Relaxed structures: I41/amd Sn(100) on P63/mcm Ti5Si3(0001)

8 cells of Sn(100) on 3 of Ti5Si3(0001), with [01-1] along [1-100]; the film is strained by +1.1% and −4.4% in the plane and +2.0% along its normal. The learned potential PET-MAD placed the film on the substrate, for up to three pairs of terminations. DFT then relaxed up to 6 Å on each side of the interface, with the rest of the substrate held and the rest of the film rigid, and the same atoms of each slab alone.

The interface (Si45Sn64Ti75), relaxed in r2SCAN+rVV10:
184
Lattice="0 12.8864 0 -11.16 -6.4432 0 0 0 35.84" pbc="T T F"
Si -8.886 -2.504 6.875
Si -4.543 0.001 6.873
Si -8.886 2.508 6.875
Si -1.446 2.507 6.875
Si -5.166 3.939 6.875
Si -8.263 6.444 6.873
Si -0.823 6.444 6.873
Si -5.166 8.951 6.875
Si -1.446 10.382 6.875
Ti -10.249 -4.869 6.97
Ti -6.53 -1.569 6.973
Ti -9.253 0.003 6.974
Ti -1.813 0.003 6.974
Ti -6.529 1.574 6.97
Ti -10.251 4.874 6.973
Ti -2.811 4.874 6.973
Ti -5.533 6.446 6.974
Ti -2.809 8.018 6.97
Ti -7.439 -4.295 7.939
Ti -3.721 -2.147 7.939
Ti -3.72 2.148 7.939
Ti -7.441 4.296 7.939
Ti -0.001 4.296 7.939
Ti 0 8.591 7.939
Si -9.692 -3.901 9.355
Si -5.972 -2.543 9.357
Ti -8.361 -1.599 9.395
Si -10.374 0 9.358
Ti -5.595 -0.001 9.392
Si -2.935 0 9.358
Ti -8.362 1.597 9.395
Ti -0.922 1.597 9.395
Si -5.972 2.542 9.355
Si -9.692 3.9 9.357
Si -2.252 3.9 9.357
Ti -4.641 4.844 9.395
Ti -9.315 6.442 9.392
Si -6.654 6.443 9.358
Ti -1.875 6.442 9.392
Ti -4.643 8.041 9.395
Si -2.252 8.985 9.355
Ti -0.921 11.288 9.395
Ti -7.44 -4.295 10.627
Ti -3.72 -2.149 10.627
Ti -3.72 2.148 10.627
Ti -7.44 4.295 10.627
Ti 0 4.295 10.627
Ti 0 8.591 10.627
Ti -10.23 -4.832 11.908
Si -8.899 -2.527 11.908
Ti -6.51 -1.611 11.908
Ti -9.3 0 11.908
Si -4.522 0 11.908
Ti -1.86 0 11.908
Ti -6.51 1.611 11.908
Si -8.899 2.527 11.908
Si -1.459 2.527 11.908
Si -5.179 3.916 11.908
Ti -10.23 4.832 11.908
Ti -2.79 4.832 11.908
Si -8.242 6.443 11.908
Ti -5.58 6.443 11.908
Si -0.802 6.443 11.908
Ti -2.79 8.054 11.908
Si -5.179 8.97 11.908
Si -1.459 10.36 11.908
Ti -7.445 -4.299 13.184
Ti -3.714 -2.145 13.186
Ti -3.714 2.144 13.183
Ti -11.159 2.154 13.187
Ti -7.446 4.299 13.184
Ti 0.001 4.29 13.183
Ti -8.356 -1.588 14.416
Ti -5.607 0.001 14.416
Ti -8.355 1.588 14.42
Si -2.259 3.915 14.424
Si -6.639 6.443 14.427
Si -2.26 8.97 14.435
Si -9.69 -3.897 14.476
Si -5.96 -2.562 14.455
Si -10.398 -0.001 14.458
Si -2.94 -0.001 14.478
Ti -0.927 1.605 14.471
Si -5.959 2.566 14.456
Si -9.69 3.897 14.479
Ti -4.637 4.853 14.453
Ti -9.306 6.442 14.472
Ti -1.879 6.442 14.459
Ti -4.64 8.036 14.46
Ti -0.928 11.279 14.474
Ti -3.664 2.175 15.781
Ti -0.049 4.26 15.781
Ti -7.445 4.356 15.784
Ti -7.445 8.532 15.782
Ti -0.042 8.621 15.789
Ti -3.67 10.714 15.786
Si -8.919 -2.56 16.821
Ti -6.517 -1.593 16.831
Ti -9.28 0.004 16.834
Si -4.477 0.005 16.822
Ti -6.51 1.611 16.839
Si -8.912 2.566 16.834
Ti -10.213 -4.804 16.904
Ti -1.891 -0.001 16.904
Si -5.204 3.874 16.905
Ti -10.214 4.803 16.909
Ti -2.783 4.828 16.909
Ti -5.585 6.448 16.916
Si -0.737 6.438 16.914
Ti -2.789 8.053 16.927
Si -5.211 9.026 16.917
Si -1.465 2.54 17.169
Si -8.227 6.445 17.169
Si -1.466 10.344 17.164
Ti -7.338 -4.083 18.441
Ti -11.033 -1.957 18.448
Ti -3.959 2.152 18.439
Ti -7.309 4.096 18.449
Ti -3.954 -2.139 18.451
Ti -11.04 1.933 18.453
Sn -0.006 -0.002 18.987
Sn -8.333 -1.534 19.295
Sn -5.661 0.012 19.285
Sn -8.342 1.552 19.311
Sn -4.597 4.919 19.446
Sn -1.943 6.43 19.431
Sn -4.619 7.983 19.438
Sn -9.858 -4.195 20.015
Sn -2.606 0.012 20.012
Sn -9.852 4.19 19.997
Sn -7.409 6.449 20.05
Sn -1.876 9.63 20.047
Sn -1.886 3.245 20.053
Sn -5.918 -2.596 20.762
Sn -10.48 -0.036 20.814
Sn -5.926 2.632 20.765
Sn -10.14 -4.829 22.888
Sn -1.863 0.128 22.889
Sn -10.335 4.72 22.872
Sn -4.608 4.846 23.045
Sn -4.746 7.942 23.034
Sn -7.546 -0.051 23.131
Sn -2.041 3.213 23.07
Sn -7.492 6.452 23.072
Sn -1.875 6.506 23.054
Sn -1.92 9.567 23.067
Sn -7.505 -3.153 23.205
Sn -10.427 -1.823 23.219
Sn -4.466 -1.627 23.207
Sn -4.78 1.395 23.218
Sn -10.108 1.688 23.214
Sn -7.477 3.379 23.21
Sn -10.389 -4.928 26.146
Sn -7.599 -3.317 26.146
Sn -4.809 -1.706 26.146
Sn -2.019 -0.096 26.146
Sn -10.389 1.515 26.146
Sn -7.599 3.126 26.146
Sn -4.809 4.737 26.146
Sn -2.019 6.348 26.146
Sn -10.15 -1.566 26.154
Sn -7.36 0.044 26.154
Sn -4.57 1.655 26.154
Sn -1.78 3.266 26.154
Sn -10.15 4.877 26.154
Sn -7.36 6.488 26.154
Sn -4.57 8.099 26.154
Sn -1.78 9.709 26.154
Sn -10.19 -4.8 29.127
Sn -7.4 -3.189 29.127
Sn -10.351 -1.675 29.136
Sn -4.61 -1.578 29.127
Sn -7.561 -0.064 29.136
Sn -1.82 0.033 29.127
Sn -4.771 1.547 29.136
Sn -10.19 1.644 29.127
Sn -1.981 3.158 29.136
Sn -7.4 3.255 29.127
Sn -10.351 4.769 29.136
Sn -4.61 4.865 29.127
Sn -7.561 6.379 29.136
Sn -1.82 6.476 29.127
Sn -4.771 7.99 29.136
Sn -1.981 9.601 29.136

The strained slab of I41/amd Sn(100) alone (Sn64), relaxed in r2SCAN+rVV10:
64
Lattice="0 12.8864 0 -11.16 -6.4432 0 0 0 22.4" pbc="T T F"
Sn -10.296 -4.875 6.71
Sn -7.506 -3.264 6.709
Sn -4.716 -1.654 6.711
Sn -10.225 -1.601 6.715
Sn -7.435 0.01 6.714
Sn -1.926 -0.043 6.711
Sn -10.296 1.568 6.709
Sn -4.645 1.62 6.713
Sn -7.506 3.179 6.711
Sn -1.855 3.232 6.715
Sn -10.224 4.842 6.714
Sn -4.716 4.789 6.71
Sn -1.926 6.4 6.709
Sn -7.435 6.454 6.714
Sn -4.644 8.064 6.715
Sn -1.855 9.675 6.714
Sn -10.206 -4.801 9.678
Sn -7.416 -3.19 9.678
Sn -10.312 -1.676 9.684
Sn -4.626 -1.58 9.679
Sn -7.522 -0.065 9.684
Sn -1.836 0.031 9.679
Sn -4.732 1.546 9.683
Sn -10.206 1.642 9.678
Sn -1.942 3.156 9.684
Sn -7.416 3.252 9.679
Sn -10.313 4.768 9.684
Sn -4.626 4.864 9.678
Sn -7.522 6.378 9.683
Sn -1.836 6.474 9.678
Sn -4.732 7.989 9.684
Sn -1.942 9.6 9.683
Sn -10.378 -4.924 12.681
Sn -7.588 -3.313 12.681
Sn -4.798 -1.702 12.681
Sn -10.138 -1.562 12.689
Sn -2.008 -0.091 12.681
Sn -7.348 0.049 12.689
Sn -10.378 1.52 12.681
Sn -4.558 1.66 12.689
Sn -7.588 3.13 12.681
Sn -1.768 3.27 12.689
Sn -4.798 4.741 12.681
Sn -10.138 4.881 12.689
Sn -2.008 6.352 12.681
Sn -7.348 6.492 12.689
Sn -4.558 8.103 12.689
Sn -1.768 9.714 12.689
Sn -10.179 -4.795 15.662
Sn -7.389 -3.184 15.662
Sn -10.34 -1.67 15.671
Sn -4.599 -1.573 15.662
Sn -7.55 -0.059 15.671
Sn -1.809 0.037 15.662
Sn -10.179 1.648 15.662
Sn -4.76 1.551 15.671
Sn -1.97 3.162 15.671
Sn -7.389 3.259 15.662
Sn -10.34 4.773 15.671
Sn -4.599 4.87 15.662
Sn -7.55 6.384 15.671
Sn -1.809 6.481 15.662
Sn -4.76 7.995 15.671
Sn -1.97 9.605 15.671

The interface (Si45Sn64Ti75), relaxed in r2SCAN+rVV10:
184
Lattice="0 12.8864 0 -11.16 -6.4432 0 0 0 38.4" pbc="T T F"
Ti -7.443 -4.29 7.663
Ti -3.724 2.153 7.663
Ti -0.004 8.596 7.663
Si -8.892 -2.551 8.822
Si -4.502 0.02 8.817
Si -8.926 2.534 8.817
Si -1.486 2.535 8.817
Si -5.172 3.892 8.822
Si -8.222 6.463 8.817
Si -0.782 6.463 8.817
Si -5.206 8.978 8.817
Si -1.452 10.335 8.822
Ti -10.232 -4.871 9.049
Ti -9.266 0.019 9.049
Ti -1.826 0.019 9.049
Ti -6.512 1.572 9.049
Ti -5.546 6.462 9.049
Ti -2.792 8.015 9.049
Ti -6.543 -1.584 9.05
Ti -10.262 4.86 9.05
Ti -2.822 4.86 9.05
Ti -3.723 -2.147 9.994
Ti -7.443 4.296 9.994
Ti -0.003 4.296 9.994
Ti -7.439 -4.295 10.146
Ti -3.719 2.148 10.146
Ti 0.001 8.591 10.146
Si -9.715 -3.899 11.436
Si -5.96 -2.525 11.436
Ti -8.363 -1.612 11.411
Si -10.365 -0.021 11.436
Ti -5.581 0.005 11.411
Si -2.925 -0.021 11.436
Ti -8.373 1.605 11.41
Ti -0.933 1.605 11.41
Si -5.995 2.544 11.436
Si -9.68 3.919 11.436
Si -2.24 3.919 11.436
Ti -4.643 4.831 11.411
Ti -9.301 6.448 11.411
Si -6.645 6.422 11.436
Ti -1.861 6.448 11.411
Ti -4.653 8.048 11.41
Si -2.275 8.988 11.436
Ti -0.923 11.274 11.411
Ti -7.441 -4.295 12.685
Ti -3.721 -2.148 12.688
Ti -3.721 2.148 12.685
Ti -7.441 4.295 12.688
Ti -0.001 4.295 12.688
Ti -0.001 8.591 12.685
Ti -10.23 -4.832 13.961
Si -8.899 -2.527 13.961
Ti -6.51 -1.611 13.961
Ti -9.3 0 13.961
Si -4.522 0 13.961
Ti -1.86 0 13.961
Ti -6.51 1.611 13.961
Si -8.899 2.527 13.961
Si -1.459 2.527 13.961
Si -5.179 3.916 13.961
Ti -10.23 4.832 13.961
Ti -2.79 4.832 13.961
Si -8.242 6.443 13.961
Ti -5.58 6.443 13.961
Si -0.802 6.443 13.961
Ti -2.79 8.054 13.961
Si -5.179 8.97 13.961
Si -1.459 10.36 13.961
Ti -7.444 -4.284 15.237
Ti -11.148 2.134 15.236
Ti -3.726 2.16 15.249
Ti -7.43 4.281 15.234
Ti -3.727 -2.144 15.251
Ti -0.003 4.296 15.262
Si -6.652 6.424 16.448
Si -9.708 -3.895 16.548
Ti -8.348 -1.602 16.497
Ti -5.606 0.004 16.512
Si -2.952 0.008 16.5
Ti -8.359 1.584 16.504
Ti -0.941 1.607 16.518
Si -5.984 2.544 16.537
Si -9.665 3.901 16.479
Si -2.254 3.92 16.539
Ti -4.648 4.831 16.486
Ti -9.308 6.442 16.489
Ti -1.885 6.462 16.491
Ti -4.627 8.039 16.467
Si -2.235 9.017 16.505
Ti -0.907 11.317 16.472
Si -5.955 -2.546 16.567
Si -10.372 -0.026 16.553
Ti -11.114 2.14 17.783
Ti -3.732 2.17 17.828
Ti -7.449 8.537 17.771
Ti -3.696 -2.119 17.898
Ti -7.435 4.302 17.894
Ti -0.03 4.287 17.934
Ti -5.59 6.469 18.842
Si -8.909 -2.608 18.916
Ti -1.908 0.004 18.933
Ti -10.191 4.801 18.902
Si -0.783 6.49 18.947
Ti -2.748 8.099 18.943
Si -5.214 9 18.872
Si -1.362 10.338 18.898
Ti -10.244 -4.888 19.017
Si -4.525 0.051 18.967
Ti -6.495 1.656 19.038
Si -8.884 2.537 19
Si -1.514 2.534 19.025
Si -5.178 3.932 19.02
Ti -2.815 4.89 19.02
Ti -6.516 -1.633 19.08
Ti -9.306 -0.008 19.086
Si -8.238 6.42 19.052
Ti -7.357 8.533 20.315
Ti -11.11 2.171 20.375
Ti -3.772 2.206 20.489
Sn -3.37 10.703 20.699
Sn -0.191 12.593 21.123
Sn -4.42 7.489 21.217
Sn -8.796 -1.831 21.54
Sn -5.824 0.175 21.562
Sn -0.602 5.992 21.577
Sn -8.664 1.309 21.712
Sn -1.08 2.982 21.697
Sn -6.24 3.222 21.759
Sn -9.438 4.21 21.84
Sn -7.031 6.085 21.775
Sn -3.619 4.75 21.867
Sn -9.499 -4.714 22.016
Sn -5.944 -2.747 22.085
Sn -2.746 0.262 22.365
Sn -1.912 8.735 22.352
Sn -6.289 6.494 24.714
Sn -9.023 -1.606 24.777
Sn -3.566 -1.629 24.811
Sn -6.15 0.047 24.824
Sn -9.123 1.423 24.807
Sn -6.42 3.108 24.802
Sn -9.035 4.829 24.779
Sn -3.659 4.856 24.832
Sn -0.822 6.314 24.832
Sn -3.488 8.127 24.805
Sn -9.3 -4.952 24.874
Sn -6.481 -3.321 24.896
Sn -0.84 -0.09 24.89
Sn -3.473 1.803 24.947
Sn -0.691 3.256 24.868
Sn -0.503 9.709 24.908
Sn -8.976 -4.779 27.884
Sn -6.186 -3.168 27.884
Sn -9.216 -1.697 27.875
Sn -3.396 -1.557 27.884
Sn -6.426 -0.086 27.875
Sn -0.606 0.054 27.884
Sn -3.636 1.524 27.875
Sn -8.976 1.664 27.884
Sn -0.846 3.135 27.875
Sn -6.186 3.275 27.884
Sn -9.216 4.746 27.875
Sn -3.396 4.886 27.884
Sn -6.426 6.357 27.875
Sn -0.606 6.497 27.884
Sn -3.636 7.968 27.875
Sn -0.846 9.578 27.875
Sn -9.178 -4.887 30.865
Sn -6.388 -3.276 30.865
Sn -3.598 -1.666 30.865
Sn -9.017 -1.569 30.857
Sn -0.808 -0.055 30.865
Sn -6.227 0.042 30.857
Sn -9.178 1.556 30.865
Sn -3.437 1.653 30.857
Sn -6.388 3.167 30.865
Sn -0.647 3.264 30.857
Sn -3.598 4.778 30.865
Sn -9.017 4.874 30.857
Sn -0.808 6.388 30.865
Sn -6.227 6.485 30.857
Sn -3.437 8.096 30.857
Sn -0.647 9.707 30.857

The interface (Si45Sn64Ti75), relaxed in r2SCAN+rVV10:
184
Lattice="0 12.8864 0 -11.16 -6.4432 0 0 0 35.84" pbc="T T F"
Ti -7.443 -4.289 6.523
Ti -3.724 -2.15 6.522
Ti -3.723 2.154 6.523
Ti -7.444 4.294 6.522
Ti -0.004 4.294 6.522
Ti -0.003 8.597 6.523
Si -8.909 -2.541 7.699
Si -4.502 0.001 7.696
Si -8.91 2.546 7.702
Si -1.47 2.546 7.702
Si -5.189 3.902 7.699
Si -8.222 6.444 7.696
Si -0.782 6.444 7.696
Si -5.19 8.989 7.702
Si -1.469 10.345 7.699
Ti -10.235 -4.845 7.941
Ti -6.517 -1.594 7.941
Ti -9.287 0.002 7.942
Ti -1.847 0.002 7.942
Ti -6.515 1.598 7.941
Ti -10.237 4.849 7.941
Ti -2.797 4.849 7.941
Ti -5.567 6.446 7.942
Ti -2.795 8.041 7.941
Ti -7.44 -4.296 9.019
Ti -3.721 -2.147 9.019
Ti -3.72 2.147 9.019
Ti -7.441 4.296 9.019
Ti -0.001 4.296 9.019
Ti 0 8.59 9.019
Ti -8.367 -1.609 10.322
Ti -5.581 -0.002 10.32
Ti -8.368 1.607 10.321
Ti -0.928 1.607 10.321
Ti -4.647 4.834 10.322
Ti -9.301 6.442 10.32
Ti -1.861 6.442 10.32
Ti -4.649 8.05 10.321
Ti -0.927 11.277 10.322
Si -9.699 -3.914 10.361
Si -5.979 -2.531 10.361
Si -10.359 -0.001 10.362
Si -2.919 -0.001 10.362
Si -5.979 2.529 10.361
Si -9.699 3.912 10.361
Si -2.259 3.912 10.361
Si -6.639 6.442 10.362
Si -2.259 8.973 10.361
Ti -7.44 -4.295 11.598
Ti -3.721 -2.148 11.597
Ti -3.72 2.148 11.598
Ti -7.441 4.295 11.597
Ti -0.001 4.295 11.597
Ti 0 8.591 11.598
Ti -10.23 -4.832 12.876
Si -8.899 -2.527 12.876
Ti -6.51 -1.611 12.876
Ti -9.3 0 12.876
Si -4.522 0 12.876
Ti -1.86 0 12.876
Ti -6.51 1.611 12.876
Si -8.899 2.527 12.876
Si -1.459 2.527 12.876
Si -5.179 3.916 12.876
Ti -10.23 4.832 12.876
Ti -2.79 4.832 12.876
Si -8.242 6.443 12.876
Ti -5.58 6.443 12.876
Si -0.802 6.443 12.876
Ti -2.79 8.054 12.876
Si -5.179 8.97 12.876
Si -1.459 10.36 12.876
Ti -7.439 -4.291 14.175
Ti -3.724 -2.146 14.176
Ti -3.717 2.151 14.168
Ti -7.421 4.296 14.158
Ti -0.006 4.293 14.168
Ti -0.011 8.576 14.157
Ti -8.368 -1.606 15.41
Ti -5.58 -0.002 15.412
Ti -8.34 1.558 15.359
Ti -0.939 1.627 15.399
Si -9.67 3.86 15.382
Ti -4.652 4.862 15.39
Ti -9.342 6.432 15.378
Ti -1.886 6.459 15.386
Ti -4.631 8.018 15.397
Ti -0.897 11.312 15.376
Si -9.704 -3.889 15.463
Si -5.967 -2.554 15.509
Si -10.396 -0.018 15.454
Si -2.937 0.016 15.457
Si -5.95 2.551 15.458
Si -2.263 3.913 15.456
Si -6.683 6.445 15.479
Si -2.243 9.012 15.481
Ti -7.484 -4.3 16.822
Ti -3.702 -2.107 16.826
Ti -11.135 2.133 16.796
Ti -3.711 2.169 16.841
Ti -7.452 4.265 16.8
Ti -0.034 4.299 16.839
Si -8.86 2.444 17.753
Si -5.201 3.937 17.82
Ti -10.191 4.757 17.792
Si -8.247 6.409 17.792
Si -0.829 6.467 17.818
Si -5.228 9.054 17.76
Si -1.432 10.337 17.776
Ti -10.282 -4.948 17.873
Si -8.943 -2.563 17.863
Ti -9.334 -0.035 17.914
Si -4.484 0.017 17.885
Ti -1.742 -0.022 17.886
Ti -6.475 1.616 17.909
Si -1.466 2.53 17.942
Ti -2.849 4.914 17.908
Ti -6.581 -1.511 17.982
Ti -5.611 6.479 17.981
Ti -2.815 8.11 17.979
Sn -10.863 2.373 19.811
Sn -7.867 4.13 19.821
Sn -7.749 0.544 20.242
Sn -10.841 5.966 20.193
Sn -2.37 10.338 20.348
Sn -7.686 -2.735 20.432
Sn -4.993 -1.196 20.442
Sn -4.883 5.182 20.434
Sn -2.111 6.788 20.431
Sn -7.691 7.218 20.363
Sn -4.805 8.397 20.36
Sn -10.531 -3.877 20.501
Sn -10.51 -0.895 20.459
Sn -2.558 0.74 20.499
Sn -5.123 2.216 20.456
Sn -2.132 3.735 20.5
Sn -7.918 0.584 23.246
Sn -10.73 5.479 23.178
Sn -10.494 2.361 23.281
Sn -7.762 3.904 23.337
Sn -10.426 -4.078 23.407
Sn -7.645 -2.484 23.402
Sn -10.678 -0.971 23.42
Sn -4.885 -0.906 23.411
Sn -2.134 0.708 23.4
Sn -5.191 2.173 23.419
Sn -2.325 3.768 23.428
Sn -4.9 5.511 23.403
Sn -7.881 6.977 23.39
Sn -2.118 7.152 23.397
Sn -5.111 8.594 23.392
Sn -2.302 10.216 23.403
Sn -10.698 -4.265 26.405
Sn -7.908 -2.654 26.405
Sn -5.118 -1.043 26.405
Sn -10.458 -0.903 26.413
Sn -2.328 0.568 26.405
Sn -7.668 0.708 26.413
Sn -10.698 2.178 26.405
Sn -4.878 2.318 26.413
Sn -7.908 3.789 26.405
Sn -2.088 3.929 26.413
Sn -5.118 5.4 26.405
Sn -10.458 5.54 26.413
Sn -2.328 7.011 26.405
Sn -7.668 7.151 26.413
Sn -4.878 8.762 26.413
Sn -2.088 10.373 26.413
Sn -10.498 -4.136 29.387
Sn -7.708 -2.526 29.387
Sn -10.66 -1.012 29.395
Sn -4.918 -0.915 29.387
Sn -7.87 0.599 29.395
Sn -2.128 0.696 29.387
Sn -5.08 2.21 29.395
Sn -10.498 2.307 29.387
Sn -2.29 3.821 29.395
Sn -7.708 3.918 29.387
Sn -10.66 5.432 29.395
Sn -4.918 5.528 29.387
Sn -7.87 7.042 29.395
Sn -2.128 7.139 29.387
Sn -5.08 8.653 29.395
Sn -2.29 10.264 29.395
